Relaxed structures from a DFT study of Ni at the Σ5 (310)[001] symmetric tilt grain boundary in fcc Rh

They can include metastable forms and reference structures, such as a clean host or a free molecule. Learned potentials proposed many of the starting structures, and made any amorphous part.

A periodic cell (NiRh151, net moment 1.7 μB), relaxed in r2SCAN with the first 24 atoms held:
152
Lattice="7.6012 6.0093 0 -7.6012 6.0093 0 0 0 23.541" pbc="T T T"
Rh -1.9 2.79 0.584
Rh 1.9 2.79 0.584
Rh -1.9 8.799 0.584
Rh 1.9 8.799 0.584
Rh 0 0.885 0.99
Rh -3.801 6.894 0.99
Rh 0 6.894 0.99
Rh 3.801 6.894 0.99
Rh -5.701 5.105 1.767
Rh -1.9 5.105 1.767
Rh 1.9 5.105 1.767
Rh 5.701 5.105 1.767
Rh -1.9 2.1 21.774
Rh 1.9 2.1 21.774
Rh -1.9 8.109 21.774
Rh 1.9 8.109 21.774
Rh -3.8 3.89 22.551
Rh 0 3.889 22.551
Rh 3.8 3.89 22.551
Rh 0 9.899 22.551
Rh -5.701 5.795 22.957
Rh -1.9 5.795 22.957
Rh 1.9 5.794 22.957
Rh 5.701 5.795 22.957
Rh -3.8 3.294 2.271
Rh 0 3.294 2.271
Rh 3.801 3.297 2.269
Rh 0 9.306 2.269
Rh -5.699 7.51 2.855
Rh -1.899 7.51 2.855
Rh 1.901 7.509 2.855
Rh 5.702 7.508 2.862
Rh -3.801 5.693 3.485
Rh -0.001 5.693 3.486
Rh 3.801 5.694 3.486
Rh -0.002 11.703 3.486
Rh -1.901 3.886 4.115
Rh 1.9 3.889 4.112
Rh -1.901 9.898 4.115
Rh 1.899 9.898 4.112
Rh 0.003 2.091 4.697
Rh -3.801 8.101 4.69
Rh 0 8.101 4.69
Rh 3.798 8.1 4.697
Rh -5.702 6.307 5.267
Rh -1.901 6.311 5.266
Rh 1.9 6.306 5.267
Rh 5.7 6.306 5.276
Rh -3.8 4.498 5.888
Rh -0.004 4.499 5.888
Rh 3.799 4.496 5.894
Rh -0.002 10.505 5.894
Rh -1.903 2.689 6.52
Rh 1.894 2.686 6.51
Rh -1.903 8.701 6.517
Rh 1.902 8.695 6.51
Rh -0.006 0.891 7.095
Rh -3.804 6.909 7.088
Rh -0.004 6.909 7.088
Rh 3.8 6.9 7.095
Rh -5.701 5.109 7.664
Rh -1.903 5.119 7.668
Rh 1.894 5.109 7.664
Rh 5.698 5.094 7.677
Rh -3.8 3.301 8.295
Rh -0.006 3.302 8.295
Rh 3.793 3.3 8.301
Rh 0.002 9.31 8.302
Rh -5.711 7.497 8.924
Rh -1.905 7.522 8.922
Rh 1.901 7.497 8.925
Rh 5.697 7.477 8.937
Rh -3.801 5.709 9.503
Rh -0.007 5.709 9.503
Rh 3.794 5.68 9.508
Rh 0 11.689 9.509
Ni -1.906 9.898 9.944
Rh -1.904 3.894 10.002
Rh 1.89 3.895 10.005
Rh 1.903 9.904 10.005
Rh -0.022 2.082 10.807
Rh -3.789 8.139 10.78
Rh -0.017 8.138 10.779
Rh 3.818 8.091 10.807
Rh 5.697 6.105 11.17
Rh -5.691 6.227 11.187
Rh -1.904 6.22 11.179
Rh 1.883 6.226 11.187
Rh -1.903 9.291 12.273
Rh -1.904 3.239 12.354
Rh 1.891 3.226 12.354
Rh 1.902 9.235 12.354
Rh -3.807 5.133 12.757
Rh -0.006 5.134 12.757
Rh 3.772 5.134 12.755
Rh 0.016 11.142 12.755
Rh -5.703 6.924 13.536
Rh -1.905 6.942 13.516
Rh 1.893 6.924 13.536
Rh 5.697 6.923 13.505
Rh -0.007 2.719 14.033
Rh -3.792 8.735 14.011
Rh -0.016 8.736 14.012
Rh 3.8 8.727 14.033
Rh -5.703 4.514 14.621
Rh -1.904 4.524 14.618
Rh 1.893 4.514 14.621
Rh 5.697 4.515 14.602
Rh -0.006 0.32 15.242
Rh -3.799 6.335 15.243
Rh -0.008 6.335 15.243
Rh 3.801 6.329 15.242
Rh -1.902 2.124 15.87
Rh 1.904 2.127 15.872
Rh -1.902 8.136 15.87
Rh 1.895 8.136 15.872
Rh 3.801 3.92 16.446
Rh -0.004 9.929 16.446
Rh -3.802 3.92 16.452
Rh -0.003 3.92 16.452
Rh -5.703 5.711 17.026
Rh -1.904 5.711 17.029
Rh 1.897 5.711 17.026
Rh 5.698 5.709 17.023
Rh -0.001 1.509 17.647
Rh -3.802 7.519 17.65
Rh -0.003 7.519 17.65
Rh 3.797 7.519 17.647
Rh -1.902 3.317 18.274
Rh 1.9 3.318 18.273
Rh -1.902 9.327 18.273
Rh 1.898 9.327 18.273
Rh 3.798 5.108 18.849
Rh -0.002 11.117 18.849
Rh -3.804 5.108 18.851
Rh -0.002 5.108 18.851
Rh -5.704 6.903 19.426
Rh -1.904 6.903 19.427
Rh 1.896 6.902 19.426
Rh 5.697 6.902 19.423
Rh -0.002 2.696 20.056
Rh -3.802 8.706 20.056
Rh -0.002 8.706 20.056
Rh 3.798 8.706 20.056
Rh -5.701 4.511 20.686
Rh -1.9 4.51 20.685
Rh 1.9 4.511 20.686
Rh 5.701 4.511 20.684
Rh -0.001 0.296 21.269
Rh -3.801 6.306 21.271
Rh 0 6.305 21.271
Rh 3.8 6.305 21.27

A periodic cell (NiRh151, net moment 1.4 μB), relaxed in r2SCAN with the first 24 atoms held:
152
Lattice="7.6012 6.0093 0 -7.6012 6.0093 0 0 0 23.541" pbc="T T T"
Rh -1.9 2.79 0.584
Rh 1.9 2.79 0.584
Rh -1.9 8.799 0.584
Rh 1.9 8.799 0.584
Rh 0 0.885 0.99
Rh -3.801 6.894 0.99
Rh 0 6.894 0.99
Rh 3.801 6.894 0.99
Rh -5.701 5.105 1.767
Rh -1.9 5.105 1.767
Rh 1.9 5.105 1.767
Rh 5.701 5.105 1.767
Rh -1.9 2.1 21.774
Rh 1.9 2.1 21.774
Rh -1.9 8.109 21.774
Rh 1.9 8.109 21.774
Rh -3.8 3.89 22.551
Rh 0 3.889 22.551
Rh 3.8 3.89 22.551
Rh 0 9.899 22.551
Rh -5.701 5.795 22.957
Rh -1.9 5.795 22.957
Rh 1.9 5.794 22.957
Rh 5.701 5.795 22.957
Rh -3.8 3.297 2.27
Rh 0 3.297 2.27
Rh 3.801 3.295 2.273
Rh 0 9.304 2.274
Rh -1.899 1.501 2.856
Rh -5.7 7.51 2.856
Rh -1.899 7.511 2.858
Rh 1.902 7.51 2.856
Rh -3.801 5.694 3.486
Rh -0.001 5.694 3.487
Rh 3.801 5.692 3.489
Rh -0.001 11.702 3.488
Rh -1.901 3.89 4.115
Rh 1.898 3.89 4.115
Rh -1.901 9.896 4.124
Rh 1.901 9.899 4.115
Rh 0 2.093 4.692
Rh -3.802 8.101 4.694
Rh 0.002 8.101 4.694
Rh 3.801 8.102 4.692
Rh -5.7 6.311 5.268
Rh -1.901 6.31 5.271
Rh 1.898 6.311 5.269
Rh 5.7 6.311 5.269
Rh -3.802 4.5 5.894
Rh -0.002 4.5 5.894
Rh 3.793 4.501 5.897
Rh 0.004 10.511 5.896
Rh -1.903 2.691 6.514
Rh 1.899 2.687 6.518
Rh -1.903 8.695 6.52
Rh 1.897 8.697 6.518
Rh -0.001 0.901 7.09
Rh -3.801 6.904 7.102
Rh -0.007 6.904 7.102
Rh 3.794 6.91 7.09
Rh -5.698 5.112 7.673
Rh -1.903 5.111 7.678
Rh 1.891 5.112 7.673
Rh 5.698 5.115 7.666
Rh -3.801 3.309 8.302
Rh -0.005 3.309 8.302
Rh 3.801 3.3 8.298
Rh -0.006 9.31 8.298
Rh -5.698 7.499 8.931
Rh -1.905 7.487 8.938
Rh 1.888 7.499 8.931
Rh 5.696 7.506 8.925
Rh -3.791 5.694 9.544
Rh -0.017 5.694 9.546
Rh 3.8 5.703 9.503
Rh -0.007 11.712 9.503
Rh -1.904 3.909 10.017
Rh 1.911 3.888 10.008
Rh -1.904 9.902 10.002
Rh 1.882 9.898 10.008
Rh 0.001 2.101 10.796
Rh -3.778 8.08 10.829
Rh -0.028 8.081 10.831
Rh 3.794 8.111 10.796
Rh -5.714 6.211 11.184
Ni -1.905 6.198 11.168
Rh 1.907 6.212 11.184
Rh 5.697 6.213 11.187
Rh -1.904 3.224 12.353
Rh 1.894 3.231 12.352
Rh 1.901 9.242 12.352
Rh -1.904 9.26 12.352
Rh -3.787 5.147 12.703
Rh -0.026 5.146 12.702
Rh 3.791 5.137 12.761
Rh -0.003 11.147 12.761
Rh -5.707 6.927 13.528
Rh -1.905 6.928 13.465
Rh 1.897 6.927 13.528
Rh 5.697 6.922 13.534
Rh -0.006 2.72 14.03
Rh -3.806 8.733 14.023
Rh -0.001 8.733 14.023
Rh 3.8 8.729 14.03
Rh -5.692 4.521 14.609
Rh -1.905 4.524 14.6
Rh 1.883 4.52 14.609
Rh 5.697 4.517 14.624
Rh 0 0.322 15.248
Rh -3.792 6.329 15.223
Rh -0.014 6.329 15.222
Rh 3.795 6.331 15.247
Rh -1.901 2.127 15.875
Rh 1.901 2.125 15.871
Rh -1.901 8.128 15.854
Rh 1.897 8.134 15.871
Rh -3.8 3.921 16.446
Rh -0.004 3.921 16.446
Rh 3.793 3.92 16.444
Rh 0.004 9.929 16.443
Rh -5.699 5.711 17.023
Rh -1.903 5.711 17.018
Rh 1.892 5.711 17.023
Rh 5.698 5.71 17.028
Rh -0.001 1.51 17.65
Rh -3.801 7.517 17.643
Rh -0.004 7.517 17.643
Rh 3.797 7.519 17.649
Rh -1.902 3.318 18.273
Rh 1.898 3.317 18.271
Rh -1.902 9.323 18.26
Rh 1.9 9.327 18.271
Rh -3.802 5.107 18.849
Rh -0.004 5.107 18.848
Rh 3.797 5.107 18.847
Rh -0.001 11.117 18.847
Rh -5.703 6.902 19.425
Rh -1.904 6.902 19.423
Rh 1.896 6.902 19.425
Rh 5.697 6.902 19.426
Rh -0.002 2.697 20.056
Rh -3.802 8.705 20.052
Rh -0.002 8.705 20.052
Rh 3.799 8.706 20.056
Rh -5.701 4.51 20.684
Rh -1.901 4.51 20.685
Rh 1.9 4.511 20.684
Rh 5.7 4.509 20.68
Rh -0.001 0.295 21.269
Rh -3.801 6.305 21.27
Rh -0.001 6.305 21.27
Rh 3.8 6.304 21.269

A periodic cell (NiRh151, net moment 1.8 μB), relaxed in r2SCAN with the first 24 atoms held:
152
Lattice="7.6012 6.0093 0 -7.6012 6.0093 0 0 0 23.541" pbc="T T T"
Rh -1.9 2.79 0.584
Rh 1.9 2.79 0.584
Rh -1.9 8.799 0.584
Rh 1.9 8.799 0.584
Rh 0 0.885 0.99
Rh -3.801 6.894 0.99
Rh 0 6.894 0.99
Rh 3.801 6.894 0.99
Rh -5.701 5.105 1.767
Rh -1.9 5.105 1.767
Rh 1.9 5.105 1.767
Rh 5.701 5.105 1.767
Rh -1.9 2.1 21.774
Rh 1.9 2.1 21.774
Rh -1.9 8.109 21.774
Rh 1.9 8.109 21.774
Rh -3.8 3.89 22.551
Rh 0 3.889 22.551
Rh 3.8 3.89 22.551
Rh 0 9.899 22.551
Rh -5.701 5.795 22.957
Rh -1.9 5.795 22.957
Rh 1.9 5.794 22.957
Rh 5.701 5.795 22.957
Rh -3.801 3.3 2.268
Rh 0 3.3 2.268
Rh 3.801 3.302 2.268
Rh 0 9.311 2.268
Rh -1.899 1.504 2.854
Rh 1.902 1.505 2.853
Rh -1.899 7.515 2.856
Rh 1.9 7.515 2.853
Rh -3.801 5.699 3.485
Rh -0.001 5.7 3.485
Rh 3.797 5.701 3.485
Rh 0.002 11.711 3.485
Rh -1.901 3.896 4.114
Rh 1.9 3.895 4.113
Rh -1.901 9.906 4.116
Rh 1.899 9.904 4.112
Rh 0 2.1 4.687
Rh -3.801 8.11 4.69
Rh 0 8.11 4.69
Rh 3.801 8.109 4.688
Rh -5.699 6.32 5.266
Rh -1.901 6.321 5.268
Rh 1.898 6.32 5.266
Rh 5.7 6.322 5.269
Rh -3.8 4.511 5.888
Rh -0.004 4.511 5.888
Rh 3.798 4.509 5.888
Rh -0.001 10.519 5.888
Rh -1.903 2.706 6.514
Rh 1.896 2.704 6.509
Rh -1.903 8.704 6.517
Rh 1.9 8.713 6.508
Rh -0.004 0.91 7.087
Rh -3.8 6.922 7.094
Rh -0.008 6.922 7.094
Rh 3.797 6.92 7.088
Rh -5.702 5.123 7.662
Rh -1.903 5.147 7.672
Rh 1.896 5.123 7.662
Rh 5.698 5.119 7.665
Rh -3.798 3.327 8.292
Rh -0.007 3.327 8.292
Rh 3.804 3.305 8.289
Rh -0.009 9.314 8.289
Rh -1.904 1.506 8.924
Rh 1.894 1.508 8.915
Ni -1.906 7.519 8.882
Rh 1.898 7.518 8.915
Rh -3.788 5.746 9.501
Rh -0.019 5.747 9.5
Rh 3.795 5.713 9.503
Rh 0 11.723 9.503
Rh -1.904 3.93 10.011
Rh 1.887 3.922 10.005
Rh -1.904 9.884 9.984
Rh 1.907 9.931 10.004
Rh -3.795 8.149 10.748
Rh -0.011 8.15 10.747
Rh -0.01 2.117 10.782
Rh 3.806 8.126 10.782
Rh -5.7 6.235 11.185
Rh 1.893 6.236 11.185
Rh 5.698 6.197 11.18
Rh -1.903 6.285 11.153
Rh 1.906 3.201 12.347
Rh -1.904 9.216 12.348
Rh 1.888 9.21 12.347
Rh -1.904 3.209 12.353
Rh -3.807 5.108 12.739
Rh -0.007 5.108 12.739
Rh 3.791 5.11 12.752
Rh -0.004 11.118 12.752
Rh -5.704 6.901 13.54
Rh -1.905 6.896 13.531
Rh 1.893 6.901 13.54
Rh 5.696 6.902 13.529
Rh -0.003 2.697 14.031
Rh -3.803 8.707 14.039
Rh -0.006 8.707 14.039
Rh 3.796 8.707 14.031
Rh -1.905 4.494 14.616
Rh 1.894 4.493 14.616
Rh -1.905 10.505 14.616
Rh 1.897 10.502 14.615
Rh -0.004 0.301 15.249
Rh -3.802 6.309 15.247
Rh -0.005 6.309 15.247
Rh 3.798 6.311 15.248
Rh -1.901 2.106 15.877
Rh 1.899 2.106 15.878
Rh -1.902 8.114 15.877
Rh 1.899 8.116 15.879
Rh -3.802 3.902 16.452
Rh -0.002 3.902 16.452
Rh 3.798 3.904 16.452
Rh -0.002 9.913 16.451
Rh -5.704 5.694 17.029
Rh -1.904 5.693 17.03
Rh 1.897 5.694 17.029
Rh 5.697 5.694 17.03
Rh -0.003 1.495 17.653
Rh -3.803 7.504 17.652
Rh -0.002 7.504 17.653
Rh 3.799 7.505 17.653
Rh -1.902 3.306 18.276
Rh 1.899 3.305 18.275
Rh -1.902 9.314 18.274
Rh 1.899 9.315 18.276
Rh -3.804 5.097 18.852
Rh -0.003 5.097 18.852
Rh 3.798 5.097 18.852
Rh -0.003 11.106 18.852
Rh -5.705 6.893 19.428
Rh -1.904 6.894 19.428
Rh 1.897 6.893 19.428
Rh 5.697 6.893 19.428
Rh -0.002 2.69 20.057
Rh -3.803 8.698 20.057
Rh -0.002 8.699 20.057
Rh 3.799 8.699 20.058
Rh -1.901 4.506 20.687
Rh 1.9 4.506 20.687
Rh -1.901 10.515 20.686
Rh 1.9 10.515 20.687
Rh -0.001 0.292 21.272
Rh -3.801 6.301 21.272
Rh -0.001 6.301 21.271
Rh 3.8 6.301 21.272

A periodic cell (NiRh151, net moment 2 μB), relaxed in r2SCAN with the first 24 atoms held:
152
Lattice="7.6012 6.0093 0 -7.6012 6.0093 0 0 0 23.541" pbc="T T T"
Rh -1.9 2.79 0.584
Rh 1.9 2.79 0.584
Rh -1.9 8.799 0.584
Rh 1.9 8.799 0.584
Rh 0 0.885 0.99
Rh -3.801 6.894 0.99
Rh 0 6.894 0.99
Rh 3.801 6.894 0.99
Rh -5.701 5.105 1.767
Rh -1.9 5.105 1.767
Rh 1.9 5.105 1.767
Rh 5.701 5.105 1.767
Rh -1.9 2.1 21.774
Rh 1.9 2.1 21.774
Rh -1.9 8.109 21.774
Rh 1.9 8.109 21.774
Rh -3.8 3.89 22.551
Rh 0 3.889 22.551
Rh 3.8 3.89 22.551
Rh 0 9.899 22.551
Rh -5.701 5.795 22.957
Rh -1.9 5.795 22.957
Rh 1.9 5.794 22.957
Rh 5.701 5.795 22.957
Rh -3.801 3.297 2.274
Rh 0 3.299 2.268
Rh 3.8 3.299 2.268
Rh 0 9.308 2.268
Rh -1.898 1.504 2.854
Rh 1.901 1.504 2.854
Rh -1.899 7.513 2.855
Rh 1.9 7.513 2.854
Rh -3.802 5.698 3.484
Rh 0 5.697 3.484
Rh 3.8 5.697 3.485
Rh -0.002 11.707 3.484
Rh -1.897 3.897 4.117
Rh 1.9 3.892 4.113
Rh -1.902 9.902 4.113
Rh 1.896 9.906 4.117
Rh -0.001 2.097 4.691
Rh -3.8 8.105 4.689
Rh 0.002 8.106 4.691
Rh 3.801 8.11 4.685
Rh -5.704 6.316 5.266
Rh -1.9 6.316 5.266
Rh 1.901 6.316 5.266
Rh 5.699 6.316 5.267
Rh -3.802 4.512 5.892
Rh 0.004 4.508 5.893
Rh 3.799 4.504 5.891
Rh -0.008 10.517 5.893
Rh -1.904 2.696 6.512
Rh 1.898 2.695 6.511
Rh -1.904 8.704 6.511
Rh 1.898 8.705 6.512
Rh -0.008 0.905 7.089
Rh -3.805 6.917 7.089
Rh 0 6.915 7.089
Rh 3.797 6.912 7.09
Rh -5.709 5.117 7.664
Rh -1.899 5.117 7.664
Rh 1.91 5.118 7.67
Rh 5.685 5.118 7.671
Rh -3.804 3.311 8.291
Rh -0.001 3.309 8.294
Rh 3.798 3.318 8.298
Rh -0.006 9.319 8.294
Rh 1.891 1.498 8.92
Rh -1.901 7.508 8.92
Rh 1.919 7.497 8.92
Rh 5.673 7.497 8.92
Rh -3.804 5.71 9.502
Rh 0.01 5.712 9.512
Ni 3.797 5.713 9.463
Rh -0.017 11.721 9.512
Rh -1.901 3.902 10.003
Rh 1.91 3.915 10.003
Rh -1.918 9.925 10.003
Rh 1.894 9.912 10.004
Rh -0.01 2.112 10.785
Rh -3.803 8.126 10.776
Rh 0.006 8.121 10.785
Rh 3.798 8.117 10.785
Rh -5.705 6.221 11.184
Rh -1.903 6.221 11.184
Rh 1.951 6.21 11.159
Rh 5.643 6.209 11.159
Rh -1.905 3.218 12.353
Rh 1.9 3.217 12.354
Rh -1.906 9.227 12.354
Rh 1.898 9.228 12.352
Rh 0.002 5.123 12.739
Rh -0.015 11.133 12.739
Rh -3.807 5.123 12.754
Rh 3.794 5.111 12.767
Rh -5.706 6.911 13.534
Rh -1.905 6.911 13.534
Rh 1.899 6.907 13.522
Rh 5.692 6.907 13.522
Rh -0.004 2.708 14.03
Rh -3.804 8.715 14.039
Rh -0.004 8.717 14.03
Rh 3.797 8.716 14.03
Rh -1.902 4.505 14.617
Rh 1.892 4.502 14.622
Rh -1.901 10.512 14.622
Rh 1.893 10.514 14.617
Rh -0.006 0.31 15.244
Rh -3.803 6.317 15.25
Rh 0 6.319 15.244
Rh 3.798 6.316 15.246
Rh -1.901 2.113 15.873
Rh 1.898 2.113 15.878
Rh -1.9 8.122 15.878
Rh 1.899 8.122 15.873
Rh -3.802 3.909 16.449
Rh -0.003 3.909 16.452
Rh 3.799 3.909 16.454
Rh -0.001 9.918 16.452
Rh -5.705 5.7 17.029
Rh -1.903 5.7 17.029
Rh 1.897 5.701 17.03
Rh 5.697 5.701 17.03
Rh -0.003 1.5 17.652
Rh -3.803 7.51 17.653
Rh -0.001 7.509 17.652
Rh 3.798 7.509 17.65
Rh -1.903 3.309 18.273
Rh 1.899 3.31 18.276
Rh -1.901 9.319 18.276
Rh 1.9 9.318 18.273
Rh -3.803 5.101 18.851
Rh -0.003 5.101 18.852
Rh 3.798 5.101 18.853
Rh -0.003 11.11 18.852
Rh -5.705 6.897 19.428
Rh -1.904 6.897 19.428
Rh 1.897 6.897 19.428
Rh 5.697 6.897 19.428
Rh -0.002 2.692 20.057
Rh -3.802 8.701 20.058
Rh -0.001 8.701 20.057
Rh 3.799 8.701 20.058
Rh -5.701 4.507 20.686
Rh -1.901 4.507 20.686
Rh 1.9 4.507 20.686
Rh 5.701 4.507 20.687
Rh 0 0.293 21.271
Rh -3.801 6.303 21.271
Rh -0.001 6.303 21.271
Rh 3.8 6.303 21.273

A periodic cell (NiRh152), relaxed in r2SCAN with the first 24 atoms held:
153
Lattice="7.6012 6.0093 0 -7.6012 6.0093 0 0 0 23.541" pbc="T T T"
Rh -1.9 2.79 0.584
Rh 1.9 2.79 0.584
Rh -1.9 8.799 0.584
Rh 1.9 8.799 0.584
Rh 0 0.885 0.99
Rh -3.801 6.894 0.99
Rh 0 6.894 0.99
Rh 3.801 6.894 0.99
Rh -5.701 5.105 1.767
Rh -1.9 5.105 1.767
Rh 1.9 5.105 1.767
Rh 5.701 5.105 1.767
Rh -1.9 2.1 21.774
Rh 1.9 2.1 21.774
Rh -1.9 8.109 21.774
Rh 1.9 8.109 21.774
Rh -3.8 3.89 22.551
Rh 0 3.889 22.551
Rh 3.8 3.89 22.551
Rh 0 9.899 22.551
Rh -5.701 5.795 22.957
Rh -1.9 5.795 22.957
Rh 1.9 5.794 22.957
Rh 5.701 5.795 22.957
Rh -3.799 3.296 2.255
Rh 0 3.292 2.267
Rh 3.799 3.297 2.256
Rh 0 9.305 2.252
Rh -5.702 7.506 2.847
Rh -1.904 7.505 2.842
Rh 1.904 7.505 2.843
Rh 5.705 7.506 2.847
Rh -3.805 5.688 3.475
Rh 0 5.683 3.48
Rh 3.804 5.688 3.474
Rh 0 11.698 3.475
Rh -1.904 3.878 4.106
Rh 1.902 3.878 4.105
Rh -1.9 9.889 4.092
Rh 1.9 9.889 4.093
Rh 0 8.094 4.646
Rh 0 2.078 4.686
Rh -3.81 8.094 4.673
Rh 3.81 8.094 4.673
Rh -1.913 6.301 5.244
Rh 1.911 6.302 5.244
Rh -5.708 6.299 5.255
Rh 5.707 6.298 5.255
Rh -3.814 4.485 5.868
Rh -0.002 4.482 5.869
Rh 3.81 4.485 5.867
Rh -0.002 10.498 5.867
Rh -1.889 2.672 6.51
Rh 1.883 2.673 6.51
Rh -1.882 8.678 6.464
Rh 1.878 8.678 6.465
Rh -0.005 6.887 7.033
Rh -0.003 0.892 7.112
Rh -3.814 6.893 7.053
Rh 3.808 6.892 7.055
Rh -5.725 5.094 7.649
Rh -1.902 5.084 7.622
Rh 1.895 5.084 7.62
Rh 5.719 5.094 7.648
Rh -3.838 3.257 8.22
Rh 3.832 3.257 8.219
Rh -0.003 3.293 8.335
Rh -0.002 9.278 8.262
Rh -5.727 7.476 8.947
Rh -1.893 7.458 8.881
Rh 1.887 7.458 8.882
Rh 5.719 7.476 8.945
Rh -3.807 5.696 9.428
Rh -0.002 5.739 9.429
Rh 3.802 5.693 9.427
Rh -0.002 11.685 9.523
Rh -2.117 3.882 9.957
Rh 2.109 3.882 9.953
Rh -1.905 9.838 9.96
Rh 1.899 9.838 9.962
Rh -3.781 8.065 10.766
Rh -0.002 8.094 10.778
Rh 3.78 8.064 10.767
Ni -0.002 3.784 10.95
Rh -5.574 6.058 11.187
Rh 5.568 6.055 11.189
Rh -1.911 6.176 11.183
Rh 1.905 6.174 11.183
Rh -0.006 1.499 11.664
Rh -1.916 9.239 12.349
Rh 1.909 9.239 12.349
Rh -1.987 3.274 12.364
Rh 1.981 3.274 12.363
Rh -0.005 11.092 12.776
Rh -3.805 5.146 12.854
Rh 3.793 5.148 12.853
Rh -0.007 5.247 12.879
Rh -5.705 6.948 13.514
Rh 5.697 6.947 13.515
Rh -1.911 6.938 13.553
Rh 1.903 6.938 13.553
Rh -0.004 8.726 14.048
Rh -0.003 2.773 14.064
Rh -3.789 8.737 14.083
Rh 3.782 8.738 14.083
Rh -5.718 4.525 14.639
Rh 5.71 4.525 14.639
Rh -1.907 4.535 14.672
Rh 1.901 4.534 14.672
Rh -0.003 0.334 15.255
Rh -3.814 6.342 15.271
Rh -0.002 6.338 15.298
Rh 3.808 6.343 15.271
Rh -1.896 2.136 15.889
Rh 1.894 2.136 15.89
Rh -1.893 8.143 15.903
Rh 1.89 8.143 15.903
Rh -3.808 3.931 16.474
Rh -0.003 3.924 16.488
Rh 3.804 3.931 16.474
Rh -0.002 9.938 16.468
Rh -5.709 5.719 17.043
Rh 5.703 5.72 17.042
Rh -1.898 5.719 17.065
Rh 1.893 5.718 17.065
Rh -0.003 1.514 17.666
Rh -3.804 7.525 17.665
Rh -0.003 7.535 17.688
Rh 3.8 7.526 17.664
Rh -1.904 3.321 18.291
Rh 1.901 3.321 18.291
Rh -1.903 9.334 18.292
Rh 1.9 9.334 18.292
Rh -3.804 5.115 18.864
Rh -0.002 5.119 18.877
Rh 3.799 5.114 18.864
Rh -0.002 11.12 18.864
Rh -5.704 6.904 19.437
Rh -1.907 6.908 19.444
Rh 1.901 6.909 19.444
Rh 5.697 6.904 19.437
Rh -0.002 2.699 20.064
Rh -3.803 8.711 20.069
Rh -0.001 8.715 20.075
Rh 3.8 8.712 20.068
Rh -5.699 4.513 20.695
Rh -1.9 4.513 20.694
Rh 1.9 4.513 20.693
Rh 5.7 4.513 20.695
Rh 0 0.299 21.277
Rh -3.802 6.31 21.282
Rh -0.001 6.309 21.284
Rh 3.801 6.31 21.282
